Relaxed structures: Fm-3m NaBr(110) on I-42d ZnSnAs2(110)

2 cells of NaBr(110) on 1 of ZnSnAs2(110), with [1-12] along [1-11]; the film is strained by −0.6% and −0.7% in the plane and +0.6% along its normal. The learned potential PET-MAD placed the film on the substrate, for up to three pairs of terminations. DFT then relaxed up to 6 Å on each side of the interface, with the rest of the substrate held and the rest of the film rigid, and the same atoms of each slab alone.

The interface (22 As, 18 Br, 18 Na, 11 Sn and 11 Zn atoms), relaxed in r2SCAN+rVV10:
80
Lattice="7.1687 0 0 -2.3937 6.7572 0 0 0 53.76" pbc="T T F"
As 2.604 0.789 6.886
As 4.857 4.075 6.941
Zn 2.673 3.09 7.604
Sn -2.019 6.585 7.569
Zn 3.506 0.043 9.067
As 1.245 4.325 9.121
Sn -1.184 3.351 9.193
As 5.871 0.737 9.327
As 2.344 0.762 11.156
Sn 2.394 3.385 11.277
Zn -2.385 6.745 11.296
As 4.849 4.293 11.383
As 6.03 0.924 13.243
Sn 3.584 0 13.341
Zn -1.197 3.379 13.341
As 1.136 4.144 13.438
As 4.72 4.144 15.312
Sn 0 0 15.409
Zn 2.388 3.379 15.409
As 2.445 0.924 15.507
As 1.248 4.303 17.38
Zn 3.584 0 17.478
Sn -1.197 3.379 17.478
As 5.917 0.765 17.575
As 2.333 0.765 19.449
Zn 0 0 19.546
Sn 2.388 3.379 19.546
As 4.833 4.303 19.643
As 6.03 0.924 21.517
Sn 3.584 0 21.615
Zn -1.197 3.379 21.615
As 1.136 4.144 21.712
As 4.719 4.139 23.577
Zn 2.392 3.37 23.66
Sn 4.775 6.752 23.674
As 2.447 0.918 23.785
As 1.196 4.371 25.588
Sn 5.964 3.356 25.743
Zn 3.525 0.069 25.831
As 5.9 0.749 25.831
Sn 2.501 3.204 27.476
Zn -2.141 6.675 27.517
As 2.523 0.694 27.949
As 4.87 4.217 27.939
Br 1.588 3.98 30.026
Br 6.432 0.518 30.091
Na 4.138 2.112 30.153
Na -0.756 5.643 30.213
Na 0.455 2.191 32.123
Na 2.875 5.613 32.142
Br 5.237 3.892 32.218
Br 2.86 0.534 32.252
Br 1.651 3.906 34.248
Br 6.438 0.528 34.285
Na 4.046 2.22 34.297
Na -0.74 5.59 34.291
Br 2.849 0.528 36.377
Na 0.458 2.217 36.377
Br 5.236 3.907 36.377
Na 2.845 5.596 36.377
Br 6.433 0.528 38.471
Na 4.042 2.217 38.471
Br 1.652 3.907 38.471
Na -0.739 5.596 38.471
Br 2.849 0.528 40.566
Na 0.458 2.217 40.566
Br 5.236 3.907 40.566
Na 2.845 5.596 40.566
Na 4.043 2.217 42.629
Na -0.738 5.595 42.629
Br 6.437 0.527 42.679
Br 1.655 3.906 42.679
Br 2.857 0.525 44.718
Br 5.245 3.903 44.718
Na 0.471 2.22 44.85
Na 2.858 5.598 44.85
Na 4.052 2.213 46.666
Na -0.73 5.592 46.666
Br 6.446 0.525 46.898
Br 1.664 3.904 46.898

The strained slab of Fm-3m NaBr(110) alone (18 Br and 18 Na atoms), relaxed in r2SCAN+rVV10:
36
Lattice="7.1687 0 0 -2.3937 6.7572 0 0 0 30.24" pbc="T T F"
Br 6.432 0.525 6.691
Br 1.655 3.902 6.694
Na 4.049 2.212 6.921
Na -0.736 5.592 6.919
Na 0.459 2.219 8.731
Na 2.842 5.593 8.732
Br 2.847 0.525 8.871
Br 5.236 3.907 8.872
Br 6.427 0.528 10.916
Br 1.646 3.908 10.917
Na 4.035 2.218 10.965
Na -0.745 5.597 10.965
Br 2.838 0.53 13.027
Na 0.447 2.22 13.027
Br 5.225 3.909 13.027
Na 2.835 5.598 13.027
Br 6.422 0.53 15.122
Na 4.031 2.22 15.122
Br 1.641 3.909 15.122
Na -0.75 5.598 15.122
Br 2.838 0.53 17.217
Na 0.447 2.22 17.217
Br 5.225 3.909 17.217
Na 2.835 5.598 17.217
Br 6.426 0.529 19.33
Na 4.032 2.219 19.279
Br 1.644 3.908 19.33
Na -0.749 5.598 19.279
Br 2.846 0.527 21.369
Br 5.233 3.906 21.369
Na 0.46 2.222 21.501
Na 2.847 5.601 21.501
Na 4.041 2.216 23.317
Na -0.741 5.594 23.317
Br 6.435 0.528 23.549
Br 1.653 3.906 23.549
